Mg2SeI2 (R-3m)

The starting structure is a guess, made by putting other elements into a known structure and scaling its cell.

How was it computed?
We optimised the atoms and lattice with plane-wave HSE06+D3 in VASP, keeping the symmetry. For comparison we relaxed it with r2SCAN+D3(BJ) (VASP) and the machine-learned potential MACE-MPA-0+D3(BJ).

Computing times, on virtual CPUs of a shared Intel Xeon server
Method | k-points | One run
HSE06+D3 (VASP) | 5×5×5 | 3.4 min on 6 CPUs
r2SCAN+D3(BJ) (VASP) | 8×8×8 | 2.8 min on 1 CPU
rMS-RPBEl (VASP) | 8×8×8 | 2.5 min on 1 CPU
r2SCAN+rVV10 (VASP) | 8×8×8 | 2.7 min on 1 CPU
HSE12 (VASP) | 4×4×4 | 2.1 min on 4 CPUs
MACE-MPA-0+D3(BJ) | n/a | under 1 s on 1 CPU
One run is the wall time to compute the 5-atom cell from scratch, at fixed geometry with those k-points, plus any analysis of its bands, orbitals and charges, which differs between methods. Semilocal runs correct the energies, forces and stresses of HSE06+D3 (VASP) and HSE12 (VASP) for a coarse k-mesh, and a single run's time leaves them out.

Spin-orbit coupling is left out of the properties listed below, though the crystal holds I. The formation energy's elemental references include the I2 molecule. HSE06+D3 (VASP): In tests on layered crystals, this functional mostly had a layer's own lattice within 1%, but put the layers 2 to 3% too far apart.

Where are the atoms?
Trigonal, R-3m (No. 166, hexagonal axes), with a = 4.003 Å, c = 30.760 Å
Mg 6c (0, 0, 0.3834)
Se 3a (0, 0, 0)
I 6c (0, 0, 0.2279)

Mg has 3 I at 2.87 and 3 Se at 2.78 Å.

What does the calculation predict?
Band gap (eV): HSE06+D3 gives 3.49, r2SCAN+D3(BJ) gives 3.18
Formation energy (eV/atom): r2SCAN+D3(BJ) gives −1.454, MACE-MPA-0+D3(BJ) gives −1.352
Volume per atom (Å³): HSE06+D3 gives 28.46, r2SCAN+D3(BJ) gives 27.98, MACE-MPA-0+D3(BJ) gives 27.29
Bulk modulus (GPa): MACE-MPA-0+D3(BJ) gives 29
Harmonic-mean electron mass (m_e): HSE06+D3 gives 0.424, r2SCAN+D3(BJ) gives 0.441
Harmonic-mean hole mass (m_e): HSE06+D3 gives 0.60, r2SCAN+D3(BJ) gives 0.64

In HSE06+D3 the gap is indirect; the valence edge is mainly I p.

What is known of its stability?
At 0 K, MACE-MPA-0+D3(BJ) finds no imaginary vibration in a supercell of 80 atoms.